Relaxed point defects in Ge3Si (P-4m2)

Each is one defect in a periodic cell, named by the atoms that it adds and removes. Nearby atoms may have rearranged, and its site needn't be the most stable one. Unless it was free, the lattice is the bulk crystal's, which may come from another functional.

Cr in place of one Si atom (CrGe36Si11, charge +2, atomic moments summing to 2.1 μB), relaxed in r2SCAN:
48
Lattice="-3.9667 -7.9333 -5.6037 3.9667 -7.9333 5.6037 -7.9333 3.9667 5.6037" pbc="T T T"
Si -5.971 -5.951 -2.813
Cr -1.99 -5.916 -2.742
Ge -1.985 -11.913 -1.423
Ge -1.988 -8.005 -1.414
Ge -5.953 -7.935 -1.424
Ge -5.954 -3.975 -1.421
Ge -1.984 -3.859 -1.378
Ge -3.975 -7.947 -0.005
Ge -7.932 -3.966 -0.009
Ge -3.977 -3.955 0.004
Ge -0.031 -13.897 1.446
Ge -7.928 -5.959 1.431
Ge -3.964 -5.952 1.438
Ge 0.003 -5.953 1.428
Ge -7.914 -1.984 1.43
Ge -3.98 -9.924 1.457
Ge -0.013 -9.919 1.451
Ge -3.959 -1.974 1.454
Ge 0.01 -1.977 1.452
Si -5.961 -9.924 2.796
Si -1.992 -9.92 2.798
Si -9.903 -5.975 2.782
Si -5.948 -5.959 2.784
Si -1.974 -5.952 2.778
Si -5.943 -1.98 2.789
Si -1.969 -1.98 2.793
Ge -5.953 -11.908 4.186
Ge -5.951 -7.93 4.185
Ge -1.977 -7.926 4.178
Ge 1.981 -7.915 4.185
Ge -5.944 -3.968 4.173
Ge -1.979 -3.967 4.178
Ge -5.949 -0.003 4.174
Ge -7.935 -7.94 5.593
Ge -3.958 -7.935 5.587
Ge 0.001 -7.929 5.595
Ge -7.928 -3.984 5.583
Ge -3.962 -3.972 5.584
Ge 0 -3.971 5.591
Ge -7.92 0.013 5.593
Ge -3.966 -0.004 5.584
Ge -0.023 -5.952 7.049
Ge -3.975 -5.948 7.042
Ge -3.972 -1.985 7.047
Si -5.957 -5.916 8.389
Si -1.997 -5.948 8.397
Si -5.953 -1.982 8.391
Ge -3.967 -3.971 11.193

Cr in place of one Si atom (CrGe36Si11, atomic moments summing to 2 μB), relaxed in r2SCAN:
48
Lattice="-3.9667 -7.9333 -5.6037 3.9667 -7.9333 5.6037 -7.9333 3.9667 5.6037" pbc="T T T"
Si -5.959 -5.952 -2.806
Cr -1.975 -5.934 -2.739
Ge -1.987 -11.917 -1.433
Ge -1.991 -7.995 -1.422
Ge -5.949 -7.929 -1.435
Ge -5.951 -3.967 -1.436
Ge -1.989 -3.891 -1.408
Ge -0.004 -11.897 -0.003
Ge -3.973 -7.948 0.012
Ge -0.003 -7.947 -0.003
Ge -7.932 -3.969 -0.001
Ge -3.974 -3.955 0.015
Ge 0 -3.948 0.002
Ge -0.006 -0.004 0
Ge 0 -13.885 1.444
Ge -3.982 -9.93 1.442
Ge -0.003 -9.926 1.435
Ge -7.928 -5.955 1.421
Ge -3.963 -5.953 1.428
Ge -0.001 -5.95 1.417
Ge -7.929 -1.979 1.428
Ge -3.965 -1.972 1.444
Ge 0.005 -1.969 1.443
Si -5.96 -9.925 2.816
Si -1.989 -9.917 2.804
Si -9.908 -5.971 2.792
Si -5.949 -5.952 2.799
Si -1.977 -5.945 2.797
Si -5.948 -1.983 2.807
Si -1.976 -1.98 2.811
Ge -5.955 -11.909 4.176
Ge -5.95 -7.934 4.168
Ge -1.978 -7.93 4.159
Ge 1.978 -7.917 4.174
Ge -5.947 -3.971 4.166
Ge -1.98 -3.968 4.164
Ge -5.953 0.001 4.17
Ge -3.961 -7.928 5.596
Ge -0.004 -7.934 5.607
Ge -3.964 -3.967 5.601
Ge -0.003 -3.969 5.607
Ge -3.967 -0.004 5.6
Ge -0.011 -5.952 7.032
Ge -3.968 -5.95 7.027
Ge -3.966 -1.986 7.03
Si -1.99 -5.953 8.408
Si -5.952 -5.926 8.395
Si -5.954 -1.983 8.391

Cr in place of one Si atom (CrGe36Si11, charge -2, atomic moments summing to 3.1 μB), relaxed in r2SCAN:
48
Lattice="-3.9667 -7.9333 -5.6037 3.9667 -7.9333 5.6037 -7.9333 3.9667 5.6037" pbc="T T T"
Si -5.978 -5.965 -2.857
Si -1.967 -9.855 -2.771
Ge -2.001 -11.878 -1.472
Ge -5.927 -4 -1.461
Ge -5.94 -7.914 -1.432
Ge -1.97 -7.877 -1.393
Ge -1.973 -4.015 -1.377
Ge -0.051 -11.926 -0.016
Ge -3.952 -7.956 0.023
Ge -0.007 -7.962 0.025
Ge -7.936 -7.918 0.006
Ge -7.886 -3.953 -0.012
Ge -3.957 -3.938 0.026
Ge -0.006 -3.917 0.035
Ge -0.053 -13.894 1.408
Ge 0.004 -9.956 1.424
Ge -7.923 -5.931 1.438
Ge -3.97 -5.948 1.43
Ge 0.017 -5.942 1.41
Ge -7.88 -1.985 1.427
Ge -3.994 -9.931 1.455
Ge -3.937 -1.963 1.466
Ge 0.038 -1.939 1.45
Cr -9.925 -1.972 2.743
Si 1.957 -9.984 2.826
Si -5.965 -9.933 2.831
Si -1.982 -9.932 2.797
Si -5.941 -5.953 2.823
Si 1.969 -5.951 2.8
Si -1.965 -5.936 2.783
Si -5.92 -1.964 2.786
Si -1.948 -1.967 2.816
Ge 1.97 -7.964 4.135
Ge -1.973 -7.921 4.133
Ge -5.957 -11.914 4.197
Ge -5.955 -7.94 4.192
Ge -1.983 -3.965 4.168
Ge -5.959 -3.95 4.167
Ge -5.968 0.004 4.178
Ge -3.927 -7.953 5.592
Ge -0.004 -7.938 5.602
Ge 3.922 -7.925 5.588
Ge -3.977 -3.975 5.612
Ge -0.004 -3.968 5.61
Ge -3.999 -5.972 7.036
Ge -0.047 -5.958 7.038
Ge -3.972 -1.981 7.036
Si -2.021 -5.95 8.413

Cr in place of one Si atom (CrGe36Si11, charge -4, atomic moments summing to 3.2 μB), relaxed in r2SCAN:
48
Lattice="-3.9667 -7.9333 -5.6037 3.9667 -7.9333 5.6037 -7.9333 3.9667 5.6037" pbc="T T T"
Si -5.963 -5.963 -2.883
Cr -2.011 -5.939 -2.791
Si -1.969 -9.9 -2.744
Ge -2 -11.902 -1.486
Ge -5.932 -7.908 -1.454
Ge -5.933 -4.005 -1.477
Ge -1.953 -7.936 -1.433
Ge -1.942 -3.945 -1.436
Ge -0.048 -11.945 -0.007
Ge -3.931 -7.974 0.003
Ge -0.011 -7.992 0.028
Ge -7.917 -7.915 0.009
Ge -7.877 -3.944 0.023
Ge -3.927 -3.934 -0.009
Ge -0.009 -3.901 0.039
Ge -0.017 -13.913 1.418
Ge -3.958 -5.952 1.399
Ge 0.018 -5.946 1.378
Ge -0.002 -9.972 1.45
Ge -4.008 -9.937 1.458
Ge -7.935 -5.937 1.46
Ge -7.931 -1.984 1.48
Ge -3.953 -1.971 1.466
Ge 0.044 -1.934 1.466
Si -5.963 -9.926 2.845
Si -1.988 -9.934 2.793
Si -5.921 -5.954 2.81
Si -1.95 -5.943 2.762
Si -5.925 -1.955 2.784
Si -1.951 -1.961 2.805
Si 1.94 -9.918 2.855
Ge -1.983 -7.92 4.123
Ge 1.945 -7.915 4.103
Ge -1.974 -3.967 4.149
Ge -5.964 -11.912 4.214
Ge -5.95 -7.93 4.195
Ge -5.961 -3.948 4.155
Ge -5.965 0.009 4.182
Ge -3.924 -7.959 5.628
Ge -0.007 -7.935 5.607
Ge 3.896 -7.921 5.587
Ge -3.966 -3.977 5.611
Ge 0.005 -3.985 5.619
Ge -3.963 -1.98 7.038
Ge -4.028 -5.962 7.06
Ge -0.073 -5.971 7.058
Si -2.032 -5.943 8.425
Si -5.957 -1.969 8.369

Cr in place of one Si atom (CrGe36Si11, charge -3, atomic moments summing to 3.6 μB), relaxed in r2SCAN:
48
Lattice="-3.9667 -7.9333 -5.6037 3.9667 -7.9333 5.6037 -7.9333 3.9667 5.6037" pbc="T T T"
Si -5.952 -5.967 -2.871
Si -1.97 -9.896 -2.741
Ge -1.998 -11.899 -1.474
Ge -5.923 -4.006 -1.467
Ge -5.934 -7.912 -1.434
Ge -1.971 -7.928 -1.43
Ge -1.965 -3.955 -1.426
Ge -0.052 -11.946 -0.003
Ge -3.936 -7.973 0.012
Ge -0.025 -7.981 0.016
Ge -7.934 -7.913 0.004
Ge -7.88 -3.946 0.001
Ge -3.935 -3.932 0.003
Ge -0.027 -3.898 0.028
Ge -0.002 -13.913 1.417
Ge 0.006 -9.964 1.437
Ge -7.932 -5.932 1.449
Ge -3.961 -5.949 1.405
Ge 0.02 -5.938 1.373
Ge -7.902 -1.988 1.446
Ge -4.001 -9.937 1.459
Ge -3.944 -1.969 1.466
Ge 0.051 -1.939 1.463
Si -5.968 -9.934 2.842
Si -1.985 -9.933 2.8
Si -5.931 -5.953 2.817
Si -1.954 -5.934 2.766
Si 1.966 -5.942 2.782
Cr -9.912 -1.973 2.792
Si -5.928 -1.957 2.787
Si -1.947 -1.961 2.811
Si 1.94 -9.926 2.857
Ge -1.981 -7.913 4.126
Ge 1.955 -7.924 4.122
Ge -5.963 -11.917 4.212
Ge -5.956 -7.934 4.2
Ge -1.981 -3.963 4.159
Ge -5.964 -3.948 4.166
Ge -5.978 0.009 4.184
Ge -3.929 -7.962 5.612
Ge -0.01 -7.933 5.601
Ge 3.905 -7.924 5.593
Ge -3.976 -3.984 5.612
Ge -0.003 -3.977 5.609
Ge -0.05 -5.961 7.046
Ge -3.966 -1.982 7.031
Ge -4.018 -5.973 7.055
Si -2.023 -5.944 8.42

Cr in place of one Si atom (CrGe36Si11, charge -1, atomic moments summing to 2.6 μB), relaxed in r2SCAN:
48
Lattice="-3.9667 -7.9333 -5.6037 3.9667 -7.9333 5.6037 -7.9333 3.9667 5.6037" pbc="T T T"
Si -6.068 -5.953 -2.805
Ge -1.987 -7.91 -1.476
Ge -1.992 -3.995 -1.467
Ge -1.989 -11.906 -1.441
Ge -5.956 -7.931 -1.437
Ge -5.963 -3.971 -1.439
Ge -0.029 -11.922 0.019
Ge -7.928 -7.931 0.017
Ge -3.955 -7.943 -0.012
Ge -0.021 -7.944 -0.027
Ge -3.954 -3.962 -0.012
Ge -0.02 -3.955 -0.021
Ge -7.911 -3.94 0.038
Ge -3.992 -9.918 1.435
Ge -0.018 -9.921 1.419
Ge -3.963 -5.955 1.418
Ge 0 -5.951 1.403
Ge -7.905 -5.948 1.443
Ge -3.887 -1.982 1.426
Ge 0.045 -1.978 1.419
Ge -0.135 -13.887 1.501
Ge -7.786 -1.974 1.502
Cr -9.908 -1.979 2.662
Si -5.958 -9.921 2.83
Si -1.999 -9.916 2.798
Si 1.946 -9.925 2.806
Si -5.928 -5.96 2.825
Si 1.966 -5.952 2.793
Si -9.893 -5.946 2.803
Si -1.973 -5.945 2.787
Si -5.822 -1.98 2.807
Si -1.926 -1.979 2.798
Ge -5.958 -11.891 4.216
Ge -5.945 -7.945 4.207
Ge -1.983 -7.925 4.152
Ge 1.967 -7.931 4.163
Ge -5.933 -3.964 4.172
Ge -1.978 -3.966 4.159
Ge -5.943 -0.004 4.18
Ge -3.935 -7.95 5.634
Ge -0.011 -7.929 5.61
Ge 3.932 -7.914 5.625
Ge -3.96 -3.971 5.616
Ge -0.01 -3.968 5.61
Ge -3.998 -5.951 7.05
Ge -0.089 -5.948 7.044
Ge -3.97 -1.984 7.045
Si -2.036 -5.942 8.442

Cr in place of one Si atom (CrGe36Si11, charge +1, atomic moments summing to 2.7 μB), relaxed in r2SCAN:
48
Lattice="-3.9667 -7.9333 -5.6037 3.9667 -7.9333 5.6037 -7.9333 3.9667 5.6037" pbc="T T T"
Si -5.946 -5.948 -2.806
Cr -1.966 -5.937 -2.672
Ge -1.968 -11.927 -1.416
Ge -1.974 -8.053 -1.402
Ge -5.935 -7.929 -1.427
Ge -5.944 -3.969 -1.416
Ge -1.976 -3.835 -1.391
Ge -3.955 -11.903 -0.002
Ge -3.958 -7.953 0.007
Ge -7.915 -7.94 -0.008
Ge -11.886 -3.962 -0.002
Ge -7.923 -3.963 0.01
Ge -3.96 -3.953 0.011
Ge -7.903 -5.961 1.431
Ge -3.944 -5.955 1.437
Ge 0.014 -5.947 1.422
Ge 0.021 -13.886 1.472
Ge -3.961 -9.94 1.459
Ge 0.007 -9.929 1.454
Ge -7.926 -1.978 1.459
Ge -3.945 -1.964 1.458
Ge 0.024 -1.964 1.452
Si -5.943 -9.921 2.812
Si -1.975 -9.916 2.812
Si -9.886 -5.993 2.779
Si -5.928 -5.956 2.802
Si -1.959 -5.948 2.795
Si -5.931 -1.985 2.805
Si -1.954 -1.979 2.806
Ge -5.937 -11.904 4.186
Ge -5.933 -7.937 4.181
Ge -1.968 -7.927 4.173
Ge 1.995 -7.904 4.189
Ge -5.929 -3.972 4.174
Ge -1.963 -3.968 4.168
Ge -5.932 0.002 4.176
Ge -7.917 -7.936 5.604
Ge -3.947 -7.935 5.604
Ge 0.01 -7.931 5.603
Ge -7.918 -3.983 5.596
Ge -3.945 -3.97 5.594
Ge -7.914 0.022 5.596
Ge 0 -5.95 7.047
Ge -3.948 -5.946 7.035
Ge -3.947 -1.99 7.035
Si -5.934 -5.902 8.386
Si -1.975 -5.95 8.411
Si -5.934 -1.981 8.382
